Relaxed crystal structures

VWO4 (P-1), relaxed in HSEsol:
{"group": "P-1", "cell": {"a": 4.61, "b": 4.919, "c": 5.482, "alpha": 91.85, "beta": 91.83, "gamma": 87.25}, "sites": [["V", "2i", -0.0071, 0.2368, 0.3613], ["W", "2i", 0.5116, 0.2793, 0.8628], ["O", "2i", 0.2393, 0.4036, 0.6326], ["O", "2i", 0.2314, 0.9085, 0.3719], ["O", "2i", 0.289, 0.9187, 0.8798], ["O", "2i", 0.2454, 0.4123, 0.1306]]}

VWO4 (Pnc2), relaxed in r2SCAN+U:
{"group": "Pnc2", "cell": {"a": 5.005, "b": 4.611, "c": 5.629}, "sites": [["W", "2a", 0, 0, 0.175], ["V", "2b", 0.5, 0, 0.8618], ["O", "4c", 0.1567, 0.264, 0.4019], ["O", "4c", 0.325, 0.7235, 0.6342]]}

VWO4 (P21/c), relaxed in r2SCAN+U:
{"group": "P2_1/c", "cell": {"a": 6.226, "b": 4.583, "c": 5.532, "beta": 123.72}, "sites": [["V", "2a", 0, 0, 0], ["W", "2b", 0.5, 0, 0], ["O", "4e", 0.1558, 0.3104, 0.3076], ["O", "4e", 0.6443, 0.2944, 0.2982]]}
